Relaxed surfaces of ZrFeIr (Imma)

Miller indices refer to the conventional cell with roughly a = 4.9 Å, b = 5.4 Å, c = 7.2 Å. A slab's termination, or an adsorbate's site, needn't be the most stable one. Unless it was free, the lattice is the bulk crystal's, which may come from another functional.

A (011) slab (8 Fe, 8 Ir and 8 Zr atoms, net moment 0.6 μB), relaxed in r2SCAN with the first 12 atoms held:
24
Lattice="4.9118 0 0 2.4559 4.4834 0 0 0 30.6893" pbc="T T F"
Zr 2.456 3.321 11.826
Ir 2.456 0.341 12.375
Zr 4.912 1.844 12.925
Ir 2.456 1.949 14.538
Fe 3.684 4.191 14.538
Fe 6.14 4.191 14.538
Zr 4.912 2.054 16.151
Ir 2.456 3.557 16.701
Zr 2.456 0.576 17.25
Ir 4.912 0.682 18.864
Fe 3.684 2.923 18.864
Fe 6.14 2.923 18.864
Zr 2.456 0.235 7.629
Ir 4.912 1.505 8.045
Zr 2.456 3.2 8.68
Fe 1.229 1.019 10.223
Fe 3.683 1.019 10.223
Ir 4.912 3.256 10.158
Zr 2.456 0.826 20.468
Ir 4.912 2.257 21.014
Zr 2.456 3.873 21.677
Ir 4.912 4.107 22.94
Fe 1.226 1.777 23.191
Fe 3.685 1.777 23.191

A (101) slab (12 Fe, 12 Ir and 12 Zr atoms), relaxed in r2SCAN:
36
Lattice="5.112 0 0 0.5294 9.1867 0 0 0 27.1704" pbc="T T F"
Fe 4.281 8.485 7.605
Zr 1.729 6.845 8.22
Zr 3.883 2.25 8.278
Fe 2.537 0.005 9.483
Ir 2.81 4.547 9.541
Fe 0.27 4.569 9.474
Ir 4.254 6.842 9.476
Ir 0.558 9.146 9.547
Ir 1.364 2.305 9.592
Zr 4.043 2.225 11.124
Zr 1.757 6.844 11.106
Fe 4.218 5.323 11.533
Fe 1.388 0.723 11.574
Zr 1.553 3.771 12.027
Zr 4.387 8.356 12.032
Ir 2.75 1.446 13.596
Fe 0.19 1.454 13.61
Ir 4.162 3.746 13.585
Ir 0.464 6.044 13.576
Fe 3.024 6.037 13.56
Ir 1.871 8.339 13.585
Zr 1.66 3.72 15.143
Zr 4.467 8.321 15.139
Fe 4.108 2.169 15.638
Fe 1.826 6.769 15.597
Zr 4.283 5.265 16.046
Zr 1.456 0.647 16.065
Ir 0.403 2.944 17.63
Ir 1.847 5.186 17.578
Ir 3.185 7.532 17.624
Ir 4.07 0.65 17.695
Fe 2.943 2.923 17.696
Fe 0.676 7.488 17.687
Zr 4.441 5.243 18.892
Zr 1.485 0.648 18.95
Fe 4.574 8.194 19.565

A (013) slab (24 Fe, 24 Ir and 24 Zr atoms), relaxed in r2SCAN:
72
Lattice="4.9118 0 0 0 17.7362 0 0 0 28.1213" pbc="T T F"
Ir 2.456 16.242 7.868
Zr 2.456 3.327 8.445
Zr 0 12.192 8.381
Fe 1.263 0.576 8.588
Fe 3.649 0.576 8.588
Ir 2.456 13.775 8.607
Ir 0 5.19 8.731
Fe 1.174 9.257 8.691
Fe 3.738 9.257 8.691
Zr 0 15.376 8.775
Zr 2.456 6.477 8.914
Ir 0 2.553 9.63
Ir 2.456 11.27 9.649
Zr 2.456 16.149 10.507
Zr 0 7.223 10.594
Ir 0 0.08 10.746
Fe 1.218 13.262 10.729
Fe 3.694 13.262 10.729
Fe 1.243 4.428 10.823
Fe 3.669 4.428 10.823
Ir 2.456 8.85 10.809
Zr 0 10.461 11.019
Zr 2.456 1.612 11.055
Ir 0 15.29 11.763
Ir 2.456 6.402 11.908
Zr 0 2.354 12.742
Zr 2.456 11.192 12.707
Ir 0 12.821 12.939
Fe 1.224 17.247 12.929
Fe 3.688 17.247 12.929
Ir 2.456 3.953 13.021
Fe 1.231 8.366 12.999
Fe 3.68 8.366 12.999
Zr 2.456 14.39 13.156
Zr 0 5.527 13.272
Ir 2.456 1.478 14.061
Ir 0 10.346 14.06
Zr 0 15.166 14.849
Zr 2.456 6.302 14.965
Fe 1.231 12.327 15.122
Fe 3.68 12.327 15.122
Ir 2.456 16.74 15.1
Fe 1.224 3.446 15.192
Fe 3.688 3.446 15.192
Ir 0 7.872 15.182
Zr 0 0.603 15.379
Zr 2.456 9.5 15.414
Ir 2.456 14.29 16.213
Ir 0 5.403 16.358
Zr 2.456 1.344 17.067
Zr 0 10.231 17.102
Ir 2.456 11.842 17.312
Fe 1.243 16.264 17.298
Fe 3.669 16.264 17.298
Ir 0 2.876 17.376
Fe 1.218 7.43 17.392
Fe 3.694 7.43 17.392
Zr 0 13.469 17.527
Zr 2.456 4.543 17.615
Ir 0 0.403 18.491
Ir 2.456 9.423 18.472
Zr 2.456 14.216 19.207
Zr 0 5.317 19.346
Fe 1.174 11.436 19.43
Fe 3.738 11.436 19.43
Ir 0 15.502 19.39
Fe 1.262 2.381 19.533
Fe 3.649 2.381 19.533
Ir 2.456 6.917 19.514
Zr 0 8.501 19.74
Zr 2.456 17.365 19.677
Ir 2.456 4.45 20.253

A (110) slab (24 Fe, 24 Ir and 24 Zr atoms), relaxed in r2SCAN:
72
Lattice="10.2662 0 0 -0.1364 10.223 0 0 0 25.8916" pbc="T T F"
Zr 2.553 3.969 7.768
Zr 7.617 9.08 7.768
Fe -0.005 2.659 8.336
Fe 5.06 7.77 8.336
Fe 5.043 2.648 8.355
Fe 10.108 7.76 8.355
Ir 5.334 0.231 8.591
Ir 9.949 0.212 8.574
Ir 0.133 5.343 8.591
Ir 4.748 5.324 8.574
Zr 2.668 1.03 9.219
Zr 7.733 6.141 9.219
Zr 7.722 1.479 9.33
Zr 2.52 6.59 9.33
Ir 1.404 3.553 10.178
Fe 9.095 3.746 10.228
Ir 6.458 3.818 10.186
Ir 6.468 8.665 10.178
Ir 1.257 8.93 10.186
Fe 3.893 8.857 10.228
Fe 3.925 3.613 10.254
Fe 8.99 8.724 10.254
Zr 5.27 1.011 11.149
Zr 0.147 1.086 11.135
Zr 0.069 6.123 11.149
Zr 5.212 6.198 11.135
Ir 7.863 2.305 11.991
Fe 2.698 4.831 12.027
Fe 7.884 4.848 12.037
Ir 2.661 7.417 11.991
Fe 7.763 9.943 12.027
Fe 2.682 9.959 12.037
Ir 2.771 2.257 12.059
Ir 7.836 7.368 12.059
Zr 5.378 3.54 12.892
Zr 0.177 8.651 12.892
Zr 0.246 3.544 12.98
Zr 5.311 8.656 12.98
Fe 1.588 0.879 13.845
Fe 6.732 0.934 13.834
Ir 9.264 0.934 13.834
Fe 1.531 6.045 13.834
Ir 4.063 6.046 13.834
Fe 6.653 5.991 13.845
Ir 4.171 0.888 13.91
Ir 9.236 6 13.91
Zr 8.001 3.398 14.733
Zr 2.799 8.51 14.733
Zr 2.935 3.403 14.756
Zr 8 8.515 14.756
Fe 0.362 2.07 15.637
Fe 5.427 7.182 15.637
Fe 5.649 2.112 15.674
Ir 0.542 4.624 15.707
Ir 5.416 4.662 15.673
Fe 0.448 7.223 15.674
Ir 5.607 9.735 15.707
Ir 0.214 9.774 15.673
Zr 3.348 0.744 16.557
Zr 8.413 5.856 16.557
Zr 8.05 0.8 16.663
Zr 2.848 5.912 16.663
Ir 2.031 2.935 17.323
Ir 7.207 3.472 17.297
Ir 7.096 8.047 17.323
Ir 2.006 8.583 17.297
Fe 9.628 3.189 17.522
Fe 4.427 8.301 17.522
Fe 4.455 3.331 17.55
Fe 9.52 8.443 17.55
Zr 0.724 0.689 18.13
Zr 5.789 5.801 18.13

A (211) slab (24 Fe, 24 Ir and 24 Zr atoms), relaxed in r2SCAN:
72
Lattice="5.112 0 0 0.6663 17.4732 0 0 0 27.7974" pbc="T T F"
Ir 1.344 1.995 7.874
Zr 1.746 6.843 8.4
Zr 4.581 15.49 8.385
Fe 5.213 4.158 8.454
Fe 2.043 17.113 8.5
Fe 4.278 8.59 8.638
Fe 3.067 12.747 8.576
Ir 2.598 4.187 8.745
Zr 4.04 1.311 8.772
Ir 5.528 12.685 8.8
Zr 1.828 10.069 8.937
Ir 4.274 6.175 9.53
Ir 1.984 14.794 9.527
Zr 1.534 2.177 10.431
Zr 4.463 10.916 10.491
Ir 3.457 16.794 10.6
Fe 4.198 3.842 10.688
Ir 0.589 8.142 10.664
Fe 3.131 8.16 10.693
Fe 2.033 12.515 10.736
Fe 0.878 16.834 10.658
Zr 1.721 5.364 11.023
Zr 4.644 14.071 11.035
Ir 4.149 1.442 11.63
Ir 1.942 10.169 11.787
Zr 2.148 14.997 12.548
Zr 4.357 6.27 12.562
Ir 0.446 3.457 12.828
Fe 3.017 3.461 12.813
Fe 1.915 7.847 12.838
Fe 4.799 16.591 12.781
Fe 0.813 12.198 12.879
Ir 3.362 12.183 12.883
Zr 1.671 0.678 13.066
Zr 4.569 9.428 13.145
Ir 1.871 5.502 13.898
Ir 4.76 14.238 13.898
Zr 4.286 1.576 14.652
Zr 2.071 10.325 14.731
Ir 1.047 16.293 14.914
Fe 3.596 16.279 14.918
Fe 1.828 3.156 14.959
Fe 0.725 7.542 14.984
Ir 3.297 7.546 14.969
Fe 4.722 11.885 15.016
Zr 4.497 4.733 15.235
Zr 2.261 13.479 15.249
Ir 1.801 0.834 16.01
Ir 4.705 9.562 16.167
Zr 2.022 5.64 16.773
Zr 4.877 14.405 16.762
Fe 0.612 2.844 17.104
Ir 3.154 2.862 17.133
Fe 4.657 7.162 17.109
Fe 3.532 11.642 17.139
Fe 2.377 15.962 17.061
Ir 0.952 11.682 17.197
Zr 4.392 0.087 17.306
Zr 2.209 8.826 17.366
Ir 4.58 4.828 18.267
Ir 2.425 13.683 18.27
Zr 1.915 0.934 18.859
Zr 4.815 9.692 19.024
Ir 3.993 15.791 18.997
Ir 1.145 6.817 19.052
Fe 4.577 2.414 19.159
Fe 1.342 15.73 19.221
Fe 3.641 6.845 19.343
Fe 2.366 11.364 19.297
Zr 1.997 4.161 19.397
Zr 4.94 12.987 19.412
Ir 2.399 9.008 19.923

A (121) slab (20 Fe, 20 Ir and 20 Zr atoms), relaxed in r2SCAN:
60
Lattice="8.6246 0 0 2.8785 9.8544 0 0 0 26.208" pbc="T T F"
Fe 1.966 1.905 7.564
Zr 6.417 3.277 8.43
Zr 7.817 8.309 8.442
Fe 8.474 1.124 8.612
Fe 9.924 6.036 8.581
Ir 3.99 1.157 8.687
Ir 5.424 6.041 8.706
Ir 9.146 3.525 8.758
Ir 10.516 8.398 8.841
Zr 3.508 4.188 8.937
Zr 4.885 9.134 8.92
Fe 6.403 0.618 9.696
Fe 7.776 5.545 9.701
Zr 2.175 2.016 10.624
Zr 3.634 6.919 10.589
Ir 5.084 2.506 10.808
Ir 10.075 4.969 10.829
Ir 6.533 7.464 10.788
Ir 0.025 0.031 10.859
Fe 4.342 0.055 10.913
Fe 5.775 4.976 10.909
Zr 7.896 2.927 11.154
Zr 9.355 7.835 11.16
Fe 3.654 4.325 11.971
Fe 5.089 9.25 11.978
Zr 6.577 0.728 12.831
Zr 8.011 5.66 12.839
Ir 0.836 1.241 13.104
Fe 1.547 3.71 13.088
Ir 5.868 3.704 13.106
Ir 2.275 6.168 13.104
Fe 3.004 8.627 13.12
Ir 7.307 8.633 13.102
Zr 3.72 1.754 13.377
Zr 5.164 6.676 13.368
Fe 8.086 3.086 14.23
Fe 9.521 8.011 14.237
Zr 3.82 4.502 15.047
Zr 5.279 9.41 15.054
Fe 5.954 2.427 15.295
Ir 1.647 2.451 15.348
Fe 7.4 7.36 15.299
Ir 6.642 4.873 15.42
Ir 3.1 7.367 15.379
Ir 8.091 9.83 15.4
Zr 8.122 0.467 15.584
Zr 9.541 5.418 15.619
Fe 3.894 1.864 16.512
Fe 5.398 6.792 16.507
Zr 8.29 3.202 17.287
Zr 9.666 8.149 17.27
Ir 2.659 3.939 17.366
Ir 6.307 1.326 17.521
Ir 7.751 6.295 17.501
Ir 4.028 8.811 17.45
Fe 1.823 1.358 17.595
Fe 3.251 6.301 17.628
Zr 5.357 4.028 17.765
Zr 6.757 9.059 17.778
Fe 8.33 0.577 18.644

A (100) slab (20 Fe, 20 Ir and 20 Zr atoms), relaxed in r2SCAN:
60
Lattice="9.0149 0 0 2.5209 8.6051 0 0 0 27.2796" pbc="T T F"
Fe 9.612 2.158 7.625
Fe 1.924 6.447 7.625
Zr 2.828 0.466 8.73
Zr 8.708 8.139 8.73
Ir 0 0 8.768
Zr 2.783 3.763 8.767
Zr 8.753 4.842 8.767
Ir 7.379 2.171 8.911
Ir 4.157 6.434 8.911
Ir 5.768 4.303 8.994
Fe 5.069 2.085 9.815
Fe 6.467 6.52 9.815
Fe 0.647 2.181 9.955
Fe 10.888 6.424 9.955
Ir 4.507 0 11.122
Ir 2.89 2.15 11.129
Ir 8.646 6.455 11.129
Zr 7.517 0.561 11.219
Zr 7.276 3.757 11.198
Ir 1.26 4.303 11.192
Zr 4.26 4.848 11.198
Zr 4.019 8.044 11.219
Fe 5.125 2.13 12.404
Fe 0.65 2.151 12.432
Fe 6.411 6.475 12.404
Fe 10.886 6.454 12.432
Zr 2.998 0.565 13.632
Ir 7.391 2.151 13.64
Zr 2.77 3.738 13.648
Ir 5.768 4.303 13.609
Zr 8.766 4.867 13.648
Ir 4.145 6.454 13.64
Zr 8.538 8.04 13.632
Ir 0 0 13.671
Fe 5.117 2.152 14.848
Fe 6.418 6.453 14.848
Fe 0.643 2.173 14.876
Fe 10.893 6.432 14.876
Ir 4.507 0 16.088
Zr 7.507 0.546 16.082
Zr 7.266 3.741 16.06
Zr 4.27 4.864 16.06
Zr 4.029 8.059 16.082
Ir 2.878 2.153 16.151
Ir 1.26 4.303 16.157
Ir 8.658 6.452 16.151
Fe 5.12 2.122 17.325
Fe 6.415 6.483 17.325
Fe 0.698 2.217 17.464
Fe 10.838 6.388 17.464
Ir 0 0 18.285
Ir 7.404 2.132 18.369
Ir 4.132 6.474 18.369
Zr 2.985 0.54 18.513
Zr 2.941 3.837 18.55
Ir 5.768 4.303 18.512
Zr 8.595 4.768 18.55
Zr 8.551 8.065 18.513
Fe 5.171 2.145 19.654
Fe 6.365 6.46 19.654

A (112) slab (20 Fe, 20 Ir and 20 Zr atoms), relaxed in r2SCAN:
60
Lattice="8.6246 0 0 3.1111 8.66 0 0 0 27.7538" pbc="T T F"
Fe 4.356 0.097 7.622
Ir 11.503 8.419 7.79
Fe 2.192 0.094 8.784
Zr 6.634 1.621 8.845
Fe 8.068 4.377 8.773
Zr 3.943 6.15 8.811
Zr 9.572 7.061 8.841
Zr 3.636 2.716 8.853
Ir 6.717 6.531 8.949
Ir 0.81 2.228 9.042
Fe 5.963 4.377 9.923
Ir 1.733 4.532 9.85
Ir 4.434 0.146 10.055
Fe 0.127 0.105 10.154
Fe 3.895 4.501 11.246
Ir 5.28 2.345 11.32
Zr 8.118 2.893 11.321
Fe 6.623 0.167 11.376
Zr 2.38 1.752 11.417
Zr 8.273 6.112 11.368
Ir 2.529 6.654 11.351
Zr 5.412 7.202 11.353
Fe 1.784 4.532 12.527
Fe 4.544 0.238 12.62
Ir 6.079 4.576 12.576
Ir 0.222 0.208 12.669
Zr 3.954 3.023 13.843
Fe 8.314 4.618 13.832
Fe 2.448 0.283 13.923
Zr 6.808 1.878 13.912
Ir 1.068 2.451 13.877
Zr 4.059 6.234 13.893
Ir 6.936 6.781 13.877
Zr 9.814 7.328 13.862
Ir 1.915 4.694 15.086
Fe 6.217 4.664 15.135
Ir 4.683 0.325 15.179
Fe 0.352 0.369 15.228
Zr 8.381 3.15 16.337
Zr 2.644 2.009 16.434
Ir 5.482 2.557 16.435
Fe 4.138 4.735 16.379
Zr 8.461 6.359 16.402
Ir 2.719 6.907 16.404
Zr 5.6 7.449 16.387
Fe 6.866 0.4 16.509
Fe 2.01 4.797 17.601
Ir 6.328 4.755 17.7
Fe 4.799 0.525 17.832
Ir 0.404 0.37 17.904
Ir 1.327 2.674 18.713
Ir 7.155 7.031 18.806
Zr 7.126 2.186 18.902
Zr 4.128 3.28 18.91
Zr 4.3 6.5 18.914
Zr 9.93 7.412 18.944
Fe 2.694 0.524 18.982
Fe 8.569 4.808 18.97
Ir 2.369 5.142 19.965
Fe 6.406 4.805 20.133

A (010) slab (16 Fe, 16 Ir and 16 Zr atoms), relaxed in r2SCAN:
48
Lattice="4.9118 0 0 0 14.3918 0 0 0 25.7803" pbc="T T F"
Ir 0 0.366 7.778
Ir 0 7.561 7.778
Zr 2.456 0.768 8.86
Zr 0 2.731 8.919
Fe 1.21 5.382 8.945
Fe 3.701 5.382 8.945
Zr 2.456 7.964 8.86
Zr 0 9.926 8.919
Fe 1.21 12.578 8.945
Fe 3.701 12.578 8.945
Ir 2.456 3.457 10.002
Ir 2.456 10.653 10.002
Ir 0 7.105 10.34
Ir 0 14.3 10.34
Fe 1.231 1.763 11.55
Fe 3.681 1.763 11.55
Fe 1.231 8.959 11.55
Fe 3.681 8.959 11.55
Zr 0 4.444 11.552
Zr 2.456 6.299 11.584
Zr 0 11.64 11.552
Zr 2.456 13.494 11.584
Ir 2.456 3.616 12.761
Ir 2.456 10.812 12.761
Ir 0 0.022 13.014
Ir 0 7.218 13.014
Zr 2.456 0.828 14.222
Zr 0 2.693 14.213
Fe 1.226 5.349 14.228
Fe 3.686 5.349 14.228
Zr 2.456 8.023 14.222
Zr 0 9.889 14.213
Fe 1.226 12.545 14.228
Fe 3.686 12.545 14.228
Ir 2.456 3.464 15.432
Ir 2.456 10.659 15.432
Ir 0 7.063 15.766
Ir 0 14.259 15.766
Fe 1.233 1.757 16.861
Fe 3.679 1.757 16.861
Zr 0 4.346 16.914
Zr 2.456 6.317 16.858
Fe 1.233 8.953 16.861
Fe 3.679 8.953 16.861
Zr 0 11.541 16.914
Zr 2.456 13.513 16.858
Ir 2.456 3.954 17.984
Ir 2.456 11.15 17.984

A (031) slab (24 Fe, 24 Ir and 24 Zr atoms), relaxed in r2SCAN:
72
Lattice="4.9118 0 0 0 22.2796 0 0 0 25.4455" pbc="T T F"
Ir 0 0.921 7.73
Zr 2.456 6.868 7.938
Zr 0 17.994 8.034
Ir 2.456 4.023 8.4
Fe 1.214 20.791 8.379
Fe 3.698 20.791 8.379
Ir 0 15.092 8.542
Fe 1.241 9.652 8.562
Fe 3.671 9.652 8.562
Zr 2.456 1.136 8.905
Ir 0 7.581 9.113
Zr 0 12.339 9.172
Ir 2.456 18.778 9.206
Zr 0 3.07 9.258
Zr 2.456 14.302 9.435
Fe 1.227 5.533 10.093
Fe 3.684 5.533 10.093
Ir 2.456 11.282 10.055
Ir 0 22.185 10.109
Fe 1.228 16.733 10.217
Fe 3.683 16.733 10.217
Zr 2.456 8.136 10.771
Zr 0 19.311 10.828
Ir 2.456 3.467 10.978
Ir 0 14.688 11.129
Zr 0 9.965 11.217
Zr 2.456 21.112 11.195
Fe 1.23 1.376 11.792
Fe 3.682 1.376 11.792
Ir 0 7.001 11.756
Fe 1.229 12.58 11.905
Fe 3.683 12.58 11.905
Ir 2.456 18.204 11.878
Zr 0 3.967 12.374
Zr 2.456 15.19 12.515
Ir 2.456 10.473 12.723
Ir 0 21.612 12.723
Zr 2.456 5.755 12.93
Zr 0 16.978 13.071
Fe 1.229 8.365 13.541
Fe 3.683 8.365 13.541
Ir 2.456 2.741 13.568
Ir 0 13.944 13.69
Fe 1.23 19.569 13.653
Fe 3.682 19.569 13.653
Zr 0 10.98 14.228
Ir 0 6.257 14.316
Zr 2.456 22.112 14.25
Ir 2.456 17.479 14.467
Zr 0 1.634 14.617
Zr 2.456 12.809 14.674
Fe 1.228 4.212 15.229
Fe 3.683 4.212 15.229
Ir 0 21.039 15.337
Ir 2.456 9.663 15.39
Fe 1.227 15.413 15.352
Fe 3.685 15.413 15.352
Zr 2.456 6.643 16.01
Ir 2.456 2.167 16.239
Zr 0 17.876 16.188
Zr 0 8.606 16.273
Ir 0 13.364 16.332
Zr 2.456 19.809 16.54
Ir 0 5.853 16.903
Fe 1.241 11.293 16.883
Fe 3.671 11.293 16.883
Ir 2.456 16.922 17.046
Fe 1.214 0.155 17.067
Fe 3.698 0.155 17.067
Zr 0 2.951 17.412
Zr 2.456 14.078 17.508
Ir 0 20.024 17.716

A (103) slab (20 Fe, 20 Ir and 20 Zr atoms), relaxed in r2SCAN:
60
Lattice="8.6246 0 0 3.3437 10.2488 0 0 0 25.7767" pbc="T T F"
Fe 5.398 8.177 7.577
Zr 7.948 1.668 8.428
Zr 9.47 6.833 8.415
Fe 3.354 8.901 8.522
Fe 1.621 3.742 8.559
Ir 6.588 6.305 8.714
Ir 7.529 8.79 8.734
Zr 2.249 0.628 8.801
Ir 4.965 1.214 8.783
Ir 5.864 3.631 8.796
Zr 3.871 5.84 8.841
Fe 8.085 4.45 9.592
Fe 9.786 9.571 9.58
Zr 3.704 3.014 10.424
Zr 5.371 8.124 10.466
Ir 0.827 2.522 10.645
Ir 10.288 5.106 10.693
Ir 11.107 7.664 10.656
Ir 11.958 10.232 10.724
Fe 5.984 5.12 10.783
Fe 7.668 10.22 10.781
Zr 6.557 2.088 11.065
Zr 8.251 7.178 11.104
Fe 2.193 0.693 11.781
Fe 3.863 5.816 11.785
Zr 8.147 4.35 12.619
Zr 9.831 9.501 12.598
Ir 4.433 1.368 12.878
Fe 8.743 1.38 12.891
Ir 5.265 3.931 12.888
Ir 6.096 6.494 12.897
Fe 10.41 6.481 12.885
Ir 6.937 9.056 12.888
Zr 2.382 3.512 13.157
Zr 4.042 8.61 13.178
Fe 6.666 2.046 13.991
Fe 8.336 7.169 13.995
Zr 2.278 0.684 14.671
Zr 3.973 5.774 14.711
Fe 4.545 2.743 14.993
Fe 6.205 7.891 14.994
Ir 8.048 0.198 15.121
Ir 8.866 2.756 15.083
Ir 9.702 5.341 15.132
Ir 10.539 7.879 15.051
Zr 8.502 9.987 15.31
Zr 6.825 4.849 15.352
Fe 2.444 3.412 16.184
Fe 4.087 8.54 16.196
Zr 6.658 2.023 16.936
Ir 4.666 4.231 16.979
Ir 5.563 6.648 16.993
Zr 8.28 7.235 16.975
Ir 6.343 9.321 17.041
Ir 3.94 1.557 17.061
Fe 8.907 4.12 17.216
Zr 2.581 6.195 17.348
Fe 10.518 9.21 17.253
Zr 1.058 1.029 17.361
Fe 8.474 9.933 18.199
